Relaxed surfaces of KTaN2 (I-42d)

Miller indices refer to the conventional cell with roughly a = 5.8 Å, c = 8.7 Å. A slab's termination, or an adsorbate's site, needn't be the most stable one. Unless it was free, the lattice is the bulk crystal's, which may come from another functional.

A (101) slab (6 K, 12 N and 6 Ta atoms), relaxed in r2SCAN with the first 8 atoms held:
24
Lattice="5.8327 0 0 -2.9164 5.2079 0 0 0 28.8491" pbc="T T F"
K 2.916 1.942 12.612
N 0.667 0.231 13.216
K 0 3.729 13.821
Ta 0 0.308 15.029
N 4.375 1.576 15.08
N 2.249 3.806 15.633
N 1.458 0.829 16.185
Ta 2.916 2.096 16.237
K -0.165 0.484 8.009
N 0.562 3.366 8.418
K 2.784 2.051 9.216
Ta -0.055 3.58 10.152
N -1.534 4.891 10.18
N -0.744 1.832 10.754
N 1.476 4.044 11.318
Ta -0.043 0.151 11.384
K 0.011 3.87 17.432
N 3.617 2.197 18.061
K 0.04 0.412 18.821
Ta 3.04 2.13 19.849
N 1.561 3.371 20.032
N 2.44 0.322 20.235
N -1.247 2.643 20.901
Ta 0.088 3.934 21.032

A (101) slab (12 K, 24 N and 12 Ta atoms), relaxed in r2SCAN with the first 18 atoms held:
48
Lattice="5.8327 0 0 0 10.4157 0 0 0 30.0572" pbc="T T F"
N 0.667 0.231 12.612
N 3.583 5.439 12.612
K 0 3.729 13.216
K 2.916 8.937 13.216
Ta 0 0.308 14.425
Ta 2.916 5.516 14.425
N 4.375 1.576 14.476
N 1.458 6.783 14.476
N 2.249 3.806 15.029
N 5.166 9.014 15.029
N 1.458 0.829 15.581
Ta 2.916 2.096 15.633
N 4.375 6.036 15.581
Ta 0 7.304 15.633
K 0 3.883 16.841
K 2.916 9.091 16.841
N 3.583 2.173 17.445
N 0.667 7.381 17.445
N 3.521 8.725 7.913
K 3.276 1.021 8.001
K 0.148 7.683 8.159
Ta 0.111 3.539 9.614
Ta 2.985 8.697 9.659
N 1.565 10.065 9.735
N 4.69 4.916 9.794
N 5.179 1.917 10.151
N 2.275 6.923 10.209
N 1.647 3.885 10.642
Ta 0.064 0.152 10.788
Ta 3.026 5.296 10.775
N 4.528 9.24 10.754
K 2.968 1.794 11.925
K 0.048 7.087 11.925
K 0.048 0.525 18.132
K 2.968 5.818 18.132
Ta 3.026 2.316 19.283
Ta 0.064 7.46 19.269
N 4.528 8.788 19.303
N 1.647 3.727 19.415
N 2.275 0.689 19.848
N 5.179 5.695 19.907
N 4.69 2.696 20.263
N 1.565 7.963 20.322
Ta 0.111 4.073 20.444
Ta 2.985 9.331 20.399
K 0.148 10.345 21.898
K 3.276 6.591 22.057
N 3.521 9.303 22.144

A (111) slab (12 K, 24 N and 12 Ta atoms), relaxed in r2SCAN with the first 16 atoms held:
48
Lattice="8.2487 0 0 -4.1244 9.5643 0 0 0 25.8725" pbc="T T F"
K 2.062 1.057 11.541
Ta 6.187 1.057 11.541
N -2.622 7.054 11.501
N 3.565 9.407 11.58
N 0.559 4.218 12.431
N 2.622 6.571 12.511
K 0 7.786 12.471
Ta 4.124 7.786 12.471
N 5.627 1.382 13.362
N 3.565 3.736 13.441
K -2.062 4.95 13.401
Ta 2.062 4.95 13.401
K 0 2.114 14.332
Ta 4.124 2.114 14.332
N 4.684 8.111 14.292
N 2.622 0.9 14.371
K 6.39 2.827 7.865
N 1.391 9.294 7.973
N 3.839 2.312 8.276
Ta 3.173 4.043 8.278
K 4.02 9.526 8.687
Ta 4.036 0.269 8.82
N 4.465 5.409 8.781
N -1.592 8.345 8.891
N 1.73 3.932 9.483
Ta -2.242 6.687 9.631
K 1.693 7.004 9.567
N -0.738 5.563 9.891
N 7.014 2.572 10.57
Ta 0.089 4.002 10.597
N 4.614 0.377 10.686
K 4.542 3.89 11.047
K 1.951 8.627 15.084
N -1.051 4.09 15.316
N 1.611 5.314 15.297
Ta -2.097 8.808 15.27
N -0.789 7.374 15.415
N 4.683 2.744 16.146
Ta -0.18 5.611 16.057
K 4.028 6.267 16.493
K 2.014 2.818 16.947
Ta 6.44 3.343 16.868
N -2.683 9.2 17.092
N -0.683 1.819 17.277
N -1.019 4.982 17.713
N 2.674 8.473 17.674
Ta 8.072 0.134 17.999
K -0.044 8.394 18.141

A (114) slab (12 K, 24 N and 12 Ta atoms), relaxed in r2SCAN with the first 18 atoms held:
48
Lattice="8.2487 0 0 4.1244 9.309 0 0 0 26.5925" pbc="T T F"
N 3.565 5.831 11.166
N 1.503 0.341 11.603
K 6.187 6.827 11.863
Ta 10.311 6.827 11.863
N 10.87 8.658 12.122
N 4.684 3.168 12.559
K 4.124 0.345 12.818
Ta 8.249 0.345 12.818
N 7.689 2.177 13.078
N 9.751 5.995 13.515
K 2.062 3.172 13.774
Ta 6.187 3.172 13.774
N 6.746 5.004 14.033
N 4.684 8.822 14.471
K 4.124 5.999 14.73
Ta 8.249 5.999 14.73
N 7.689 7.831 14.989
N 5.627 2.341 15.426
K 2.304 4.874 8.199
N 9.775 7.779 8.258
N 7.944 5.293 8.367
Ta 7.24 3.585 8.478
N 8.493 2.218 9.03
Ta 8.212 7.304 8.984
K 4.089 7.828 9.019
N 6.891 8.98 9.045
N 5.833 3.755 9.724
K 5.639 0.831 9.832
Ta 1.869 1.164 9.867
N 3.018 2.693 10.173
N 8.689 6.906 10.828
Ta 4.26 3.95 10.899
K 8.49 4.115 11.341
K 10.314 8.884 15.357
N 2.634 1.267 15.735
Ta 6.166 8.78 15.666
N 3.231 4.113 15.768
Ta 3.876 2.477 16.462
N 8.772 5.214 16.495
K 8.206 2.04 16.684
Ta 2.306 4.723 17.301
K 6.006 5.093 17.289
N 5.694 8.018 17.414
N 3.214 6.299 17.947
N 11.164 9.215 17.92
K 8.708 7.81 17.987
N 3.042 3.12 18.125
Ta 4.06 7.936 18.421

A (100) slab (8 K, 16 N and 8 Ta atoms), relaxed in r2SCAN with the first 14 atoms held:
32
Lattice="5.8327 0 0 0 8.6294 0 0 0 27.2255" pbc="T T F"
N 1.458 1.079 11.488
Ta 2.916 0 12.155
Ta 0 2.157 12.155
K 2.916 4.315 12.155
K 0 6.472 12.155
N 4.375 1.079 12.822
N 0.667 3.236 13.613
N 2.249 7.551 13.613
N 4.375 5.393 14.404
K 0 0 15.071
K 2.916 2.157 15.071
Ta 0 4.315 15.071
Ta 2.916 6.472 15.071
N 1.458 5.393 15.738
K 5.743 7.497 7.5
N 2.541 7.701 7.946
N 4.452 5.328 8.573
K 3.023 1.41 9.196
Ta 5.806 4.244 9.222
Ta 2.935 6.476 9.229
N 1.358 5.347 9.784
N 5.132 3.297 10.706
N 3.56 7.504 10.754
N 5.189 3.19 16.472
N 3.617 7.611 16.519
N 1.558 1.033 17.441
Ta 5.814 2.161 17.997
K 5.726 5.725 18.03
Ta 2.943 8.559 18.003
N 4.297 1.014 18.652
N 0.375 3.387 19.279
K 3.007 3.182 19.726
